Relaxed structures from a DFT study of C at the asymmetric 52.2° grain boundary (3 -4 0)/(2 -11 10) (Σ75) in fcc Rh

They can include metastable forms and reference structures, such as a clean host or a free molecule. Learned potentials proposed many of the starting structures, and made any amorphous part.

A form of the boundary (C12Rh234), relaxed in r2SCAN:
246
Lattice="9.6897 0 -0.0042 2.2361 11.1804 0.0033 4.9176 2.1982 30.8965" pbc="T T T"
Rh 3.542 0.262 0.209
Rh 4.288 3.981 0.206
Rh 5.025 7.718 0.188
Rh 2.417 8.237 0.547
Rh 0.932 0.785 0.574
Rh 1.675 4.509 0.574
Rh 8.759 5.038 0.941
Rh 9.504 8.757 0.928
Rh 8.01 1.301 0.95
Rh 5.405 1.823 1.329
Rh 6.148 5.561 1.323
Rh 6.888 9.283 1.325
Rh 2.795 2.35 1.717
Rh 3.531 6.071 1.692
Rh 4.276 9.808 1.705
Rh 9.868 2.869 2.11
Rh 10.621 6.592 2.097
Rh 11.368 10.324 2.082
Rh 8.006 7.132 2.448
Rh 8.75 10.836 2.445
Rh 7.252 3.399 2.455
Rh 5.385 7.644 2.835
Rh 4.663 3.916 2.864
Rh 6.133 11.374 2.87
Rh 1.299 0.723 3.245
Rh 2.049 4.419 3.242
Rh 2.791 8.162 3.209
Rh 8.375 1.216 3.6
Rh 9.126 4.961 3.594
Rh 9.869 8.683 3.589
Rh 5.767 1.731 3.973
Rh 6.531 5.509 3.95
Rh 7.247 9.214 3.967
Rh 3.176 2.286 4.404
Rh 3.91 5.981 4.366
Rh 4.651 9.74 4.354
Rh 10.99 6.504 4.729
Rh 10.256 2.781 4.796
Rh 11.748 10.236 4.766
Rh 7.698 3.295 5.106
Rh 8.416 7.045 5.09
Rh 9.124 10.762 5.061
Rh 5.727 7.571 5.541
Rh 5.023 3.838 5.56
Rh 6.51 11.337 5.562
Rh 3.142 8.092 5.823
Rh 1.7 0.68 5.921
Rh 2.427 4.331 5.922
Rh 8.775 1.092 6.249
Rh 10.309 8.586 6.223
Rh 9.498 4.856 6.343
C 6.63 3.475 6.745
Rh 6.888 5.493 6.671
Rh 7.586 9.207 6.682
Rh 6.182 1.584 6.794
Rh 4.994 9.696 6.967
Rh 4.251 5.853 7.132
Rh 3.613 2.28 7.22
C 6.902 7.454 7.207
Rh 11.306 6.439 7.436
Rh 10.348 2.632 7.648
Rh 9.558 10.514 7.616
Rh 8.758 7.075 7.845
Rh 12.382 10.621 7.866
C 10.387 4.654 8.115
Rh 7.837 3.614 8.334
Rh 3.526 8.031 8.344
Rh 6.775 11.207 8.262
Rh 2.545 4.28 8.701
Rh 10.789 8.652 8.839
Rh 8.362 1.137 8.886
C 4.432 3.01 8.877
Rh 6.063 7.547 8.93
C 4.426 6.389 9.054
Rh 2.266 1.296 9.259
Rh 5.529 4.715 9.378
Rh 4.845 9.933 9.542
Rh 5.931 1.955 9.614
Rh 9.532 5.267 9.783
C 7.551 4.874 9.856
Rh 8.624 10.526 9.984
Rh 8.874 7.913 10.225
Rh 9.887 2.597 10.31
Rh 12.302 11.068 10.444
Rh 3.737 3.058 10.745
Rh 3.396 5.867 10.653
Rh 12.648 8.479 10.738
Rh 6.389 11.579 10.941
Rh 6.726 8.968 11.126
Rh 7.088 6.303 11.17
Rh 7.497 3.575 11.303
Rh 7.885 0.985 11.461
Rh 10.445 9.498 11.593
Rh 10.826 6.849 11.699
Rh 11.23 4.235 11.801
Rh 11.613 1.535 11.95
Rh 4.871 7.412 12.239
Rh 4.504 10.064 12.159
Rh 5.205 4.746 12.336
Rh 5.606 2.082 12.434
Rh 8.258 10.612 12.618
Rh 8.982 5.287 12.822
Rh 8.578 7.934 12.793
Rh 9.362 2.64 12.938
Rh 11.95 11.148 13.118
Rh 12.325 8.489 13.299
Rh 12.687 5.847 13.352
Rh 3.362 3.177 13.474
Rh 5.997 11.709 13.615
Rh 6.372 9.054 13.785
Rh 7.096 3.734 13.948
Rh 6.731 6.376 13.868
Rh 7.483 1.071 14.115
Rh 10.086 9.588 14.279
Rh 10.462 6.924 14.377
Rh 10.833 4.269 14.469
Rh 11.202 1.614 14.616
Rh 13.815 10.143 14.767
Rh 4.503 7.479 14.894
Rh 4.874 4.814 14.961
Rh 5.249 2.165 15.106
Rh 7.863 10.69 15.288
Rh 8.225 8.03 15.421
Rh 8.605 5.36 15.472
Rh 8.967 2.7 15.606
Rh 11.581 11.226 15.788
Rh 11.956 8.576 15.933
Rh 12.327 5.911 16
Rh 3.015 3.247 16.127
Rh 5.628 11.776 16.277
Rh 5.997 9.122 16.425
Rh 6.368 6.467 16.517
Rh 6.744 3.802 16.615
Rh 9.347 12.319 16.778
Rh 9.734 9.656 16.945
Rh 10.099 7.015 17.026
Rh 10.458 4.337 17.108
Rh 10.833 1.681 17.278
Rh 13.468 10.214 17.419
Rh 4.143 7.543 17.542
Rh 4.505 4.901 17.595
Rh 4.88 2.243 17.775
Rh 7.468 10.751 17.955
Rh 8.252 5.456 18.101
Rh 7.848 8.103 18.072
Rh 8.572 2.779 18.276
Rh 11.223 11.309 18.459
Rh 11.625 8.645 18.557
Rh 12.326 3.326 18.735
Rh 11.959 5.978 18.655
Rh 5.217 11.855 18.944
Rh 5.6 9.156 19.092
Rh 6.004 6.541 19.195
Rh 6.385 3.893 19.3
Rh 8.945 12.405 19.433
Rh 9.333 9.815 19.59
Rh 9.742 7.088 19.724
Rh 10.104 4.422 19.768
Rh 10.441 1.812 19.952
Rh 13.093 10.332 20.149
Rh 4.182 4.911 20.156
Rh 13.434 7.523 20.24
Rh 4.528 2.322 20.449
Rh 6.943 10.793 20.584
Rh 7.956 5.477 20.668
Rh 8.206 2.865 20.91
C 9.279 8.517 21.038
Rh 7.298 8.124 21.111
Rh 10.899 11.436 21.28
Rh 11.985 3.458 21.352
Rh 11.301 8.676 21.515
Rh 14.563 12.095 21.634
C 12.404 7.002 21.839
Rh 10.767 5.844 21.963
C 12.398 10.381 22.016
Rh 8.468 12.254 22.007
Rh 6.041 4.738 22.054
Rh 14.285 9.111 22.193
Rh 13.304 5.359 22.549
Rh 10.055 2.184 22.632
Rh 8.993 9.777 22.56
C 6.443 8.737 22.778
Rh 4.448 2.77 23.028
Rh 8.072 6.316 23.048
Rh 6.482 10.759 23.246
Rh 7.272 2.877 23.278
Rh 5.524 6.952 23.457
C 9.928 5.937 23.686
Rh 13.217 11.11 23.673
Rh 12.579 7.537 23.762
Rh 11.836 3.694 23.927
C 10.2 9.915 24.148
Rh 10.648 11.806 24.099
Rh 9.244 4.184 24.212
Rh 9.942 7.898 24.223
Rh 7.332 8.534 24.551
Rh 8.055 12.298 24.644
Rh 6.521 4.804 24.67
Rh 14.403 9.059 24.972
Rh 15.13 12.711 24.972
Rh 13.688 5.298 25.07
Rh 10.32 2.053 25.332
Rh 11.807 9.553 25.333
Rh 11.103 5.82 25.353
Rh 7.706 2.629 25.832
Rh 8.414 6.345 25.804
Rh 9.132 10.095 25.788
Rh 5.082 3.155 26.127
Rh 6.574 10.609 26.097
Rh 5.84 6.887 26.165
Rh 12.179 3.65 26.539
Rh 12.92 7.409 26.527
Rh 13.654 11.104 26.489
Rh 9.583 4.177 26.926
Rh 10.299 7.881 26.943
Rh 11.063 11.659 26.921
Rh 6.961 4.708 27.304
Rh 7.704 8.43 27.3
Rh 8.455 12.174 27.293
Rh 15.531 12.667 27.649
Rh 14.039 5.229 27.684
Rh 14.781 8.972 27.652
Rh 10.697 2.017 28.023
Rh 12.167 9.475 28.03
Rh 11.445 5.747 28.058
Rh 8.08 2.554 28.449
Rh 8.824 6.259 28.445
Rh 9.578 9.992 28.438
Rh 5.462 3.067 28.811
Rh 6.209 6.798 28.797
Rh 6.962 10.522 28.783
Rh 12.554 3.582 29.188
Rh 13.299 7.32 29.201
Rh 14.035 11.041 29.176
Rh 9.942 4.107 29.569
Rh 10.682 7.83 29.57
Rh 11.425 11.568 29.564
Rh 8.82 12.089 29.943
Rh 7.326 4.633 29.966
Rh 8.071 8.353 29.952
Rh 14.413 5.154 30.346
Rh 15.155 8.882 30.319
Rh 15.898 12.605 30.32
Rh 11.805 5.672 30.706
Rh 12.542 9.409 30.687
Rh 13.288 13.128 30.685

A form of the boundary (C12Rh234), relaxed in r2SCAN:
246
Lattice="9.6897 0 0.0012 2.2361 11.1804 0.0049 4.8513 2.4747 30.8138" pbc="T T T"
Rh 3.547 0.263 0.204
Rh 4.287 3.986 0.188
Rh 5.026 7.714 0.192
Rh 0.933 0.783 0.573
Rh 1.673 4.508 0.58
Rh 2.423 8.238 0.556
Rh 8.011 1.303 0.943
Rh 9.499 8.761 0.921
Rh 8.761 5.035 0.951
Rh 5.407 1.832 1.333
Rh 6.147 5.555 1.329
Rh 6.883 9.281 1.326
Rh 2.797 2.355 1.719
Rh 3.531 6.067 1.694
Rh 4.285 9.81 1.712
Rh 9.876 2.863 2.101
Rh 10.625 6.6 2.087
Rh 11.365 10.326 2.081
Rh 8.744 10.834 2.442
Rh 7.267 3.395 2.473
Rh 8.008 7.126 2.456
Rh 4.664 3.929 2.846
Rh 5.38 7.631 2.853
Rh 6.142 11.378 2.866
Rh 2.043 4.419 3.245
Rh 2.793 8.164 3.215
Rh 1.31 0.719 3.251
Rh 8.375 1.219 3.593
Rh 9.12 4.959 3.595
Rh 9.873 8.673 3.571
Rh 5.78 1.753 3.985
Rh 6.537 5.502 3.992
Rh 7.226 9.192 3.97
Rh 3.185 2.308 4.356
Rh 3.895 5.97 4.373
Rh 4.639 9.753 4.358
Rh 10.994 6.505 4.736
Rh 10.252 2.773 4.801
Rh 11.746 10.247 4.75
Rh 7.671 3.303 5.101
Rh 8.388 7.062 5.093
Rh 9.081 10.746 5.052
Rh 5.062 3.866 5.516
Rh 5.752 7.538 5.523
Rh 6.523 11.374 5.541
Rh 3.165 8.103 5.831
Rh 1.756 0.738 6.046
Rh 2.395 4.277 6.013
Rh 8.726 1.066 6.202
Rh 10.292 8.606 6.2
Rh 9.554 4.877 6.28
Rh 7.567 9.116 6.594
Rh 6.223 1.734 6.742
Rh 6.899 5.493 6.748
Rh 5.05 9.636 6.948
Rh 4.261 5.856 7.105
C 3.247 1.239 7.255
C 5.926 3.678 7.408
Rh 11.383 6.492 7.368
Rh 10.279 2.63 7.492
Rh 9.454 10.516 7.598
Rh 12.241 10.446 7.714
Rh 4.003 2.99 7.762
Rh 8.806 7.182 7.817
C 8.602 5.264 7.943
Rh 7.834 3.469 8.166
Rh 6.804 11.223 8.158
Rh 3.606 8.005 8.381
Rh 6.312 7.767 8.742
Rh 8.398 1.069 8.83
Rh 10.798 8.62 8.843
Rh 11.67 4.336 8.861
C 4.823 6.532 8.954
Rh 2.298 1.466 9.081
Rh 5.702 4.794 9.244
Rh 4.819 10.036 9.477
Rh 5.998 2.01 9.583
Rh 9.269 5.395 9.843
Rh 8.611 10.66 10.001
Rh 8.754 8.098 10.149
Rh 9.827 2.692 10.189
C 11.22 5.597 10.289
Rh 3.511 6.062 10.418
Rh 12.337 11.194 10.383
Rh 3.665 3.186 10.635
Rh 12.663 8.661 10.721
C 5.607 3.521 10.859
Rh 6.336 11.698 10.885
Rh 7.061 6.488 11.143
Rh 6.65 9.104 11.085
Rh 7.561 3.804 11.179
Rh 7.906 1.117 11.406
Rh 10.796 7.025 11.613
Rh 10.43 9.642 11.552
Rh 11.204 4.318 11.795
Rh 11.586 1.671 11.901
Rh 4.484 10.215 12.125
Rh 4.827 7.56 12.213
Rh 5.194 4.925 12.264
Rh 5.601 2.179 12.415
Rh 8.217 10.741 12.58
Rh 8.559 8.078 12.735
Rh 8.916 5.428 12.78
Rh 9.313 2.771 12.893
Rh 11.935 11.297 13.076
Rh 12.681 5.982 13.329
Rh 12.287 8.63 13.261
Rh 3.341 3.314 13.429
Rh 5.966 11.845 13.576
Rh 6.347 9.189 13.746
Rh 6.704 6.516 13.812
Rh 7.095 3.864 13.941
Rh 7.463 1.205 14.068
Rh 10.055 9.723 14.237
Rh 10.43 7.061 14.339
Rh 10.796 4.421 14.422
Rh 11.176 1.755 14.578
Rh 13.794 10.28 14.751
Rh 4.855 4.943 14.922
Rh 4.48 7.616 14.859
Rh 5.225 2.307 15.073
Rh 7.834 10.83 15.249
Rh 8.588 5.505 15.441
Rh 8.193 8.163 15.372
Rh 8.947 2.838 15.564
Rh 11.556 11.361 15.74
Rh 11.926 8.725 15.891
Rh 12.301 6.052 15.954
Rh 2.987 3.388 16.062
Rh 5.605 11.913 16.235
Rh 5.985 9.247 16.391
Rh 6.351 6.607 16.474
Rh 6.726 3.945 16.577
Rh 9.317 12.463 16.746
Rh 9.686 9.804 16.872
Rh 10.077 7.152 17.001
Rh 10.434 4.479 17.067
Rh 10.815 1.823 17.237
Rh 13.44 10.354 17.385
Rh 4.1 7.686 17.484
Rh 4.494 5.038 17.552
Rh 4.846 2.371 17.738
Rh 7.468 10.897 17.92
Rh 7.865 8.24 18.033
Rh 8.222 5.59 18.078
Rh 8.563 2.927 18.233
Rh 11.179 11.489 18.399
Rh 11.586 8.743 18.55
Rh 11.954 6.108 18.6
Rh 12.297 3.453 18.688
Rh 5.195 11.997 18.912
Rh 5.577 9.35 19.019
Rh 5.985 6.643 19.2
Rh 6.351 4.026 19.261
Rh 8.875 12.551 19.407
Rh 9.22 9.864 19.634
Rh 10.131 4.564 19.729
Rh 9.72 7.18 19.67
Rh 10.445 1.97 19.929
C 11.173 10.147 19.954
Rh 4.118 5.007 20.093
Rh 13.116 10.482 20.179
Rh 4.444 2.474 20.43
Rh 13.27 7.606 20.396
C 5.56 8.071 20.524
Rh 6.954 10.976 20.624
Rh 8.027 5.57 20.664
Rh 8.17 3.008 20.812
Rh 7.512 8.273 20.97
Rh 10.783 11.658 21.231
Rh 11.962 3.632 21.337
Rh 11.079 8.874 21.569
Rh 14.483 12.202 21.733
C 11.958 7.136 21.859
Rh 5.983 5.048 21.97
Rh 5.111 9.332 21.952
Rh 8.383 12.599 21.983
Rh 10.469 5.901 22.071
Rh 13.175 5.663 22.432
Rh 8.946 10.199 22.647
Rh 9.976 2.445 22.655
C 8.179 8.404 22.87
Rh 7.975 6.486 22.996
Rh 4.54 3.222 23.1
Rh 12.778 10.678 23.051
Rh 7.327 3.152 23.216
Rh 6.502 11.038 23.321
Rh 5.398 7.176 23.445
C 10.855 9.99 23.405
C 13.534 12.429 23.558
Rh 12.52 7.812 23.708
Rh 11.731 4.032 23.866
Rh 9.882 8.175 24.065
Rh 10.558 11.934 24.071
Rh 9.214 4.552 24.219
Rh 7.227 8.791 24.534
Rh 6.489 5.062 24.613
Rh 8.055 12.602 24.611
Rh 14.386 9.391 24.8
Rh 15.025 12.93 24.767
Rh 13.616 5.565 24.982
Rh 10.258 2.294 25.272
Rh 11.029 6.13 25.291
Rh 11.719 9.802 25.298
Rh 8.393 6.606 25.72
Rh 9.11 10.365 25.712
Rh 7.7 2.922 25.762
Rh 6.529 10.895 26.012
Rh 5.035 3.421 26.063
Rh 5.787 7.163 26.077
Rh 12.886 7.698 26.441
Rh 12.142 3.915 26.456
Rh 13.596 11.36 26.457
Rh 9.555 4.476 26.843
Rh 10.244 8.166 26.821
Rh 11.001 11.915 26.828
Rh 6.908 4.995 27.242
Rh 7.661 8.709 27.218
Rh 8.406 12.449 27.22
Rh 13.988 5.504 27.598
Rh 14.738 9.249 27.568
Rh 15.471 12.949 27.563
Rh 10.639 2.29 27.947
Rh 11.401 6.037 27.961
Rh 12.117 9.739 27.967
Rh 9.513 10.273 28.341
Rh 8.037 2.834 28.372
Rh 8.773 6.542 28.357
Rh 5.416 3.342 28.733
Rh 6.156 7.068 28.726
Rh 6.905 10.805 28.712
Rh 12.496 3.858 29.101
Rh 13.25 7.601 29.12
Rh 13.984 11.313 29.095
Rh 9.898 4.387 29.487
Rh 10.634 8.113 29.484
Rh 11.374 11.836 29.48
Rh 7.282 4.907 29.893
Rh 8.019 8.633 29.862
Rh 8.77 12.365 29.871
Rh 15.108 9.16 30.234
Rh 15.848 12.885 30.24
Rh 14.358 5.43 30.257
Rh 11.755 5.954 30.621
Rh 12.494 9.682 30.626
Rh 13.234 13.405 30.609
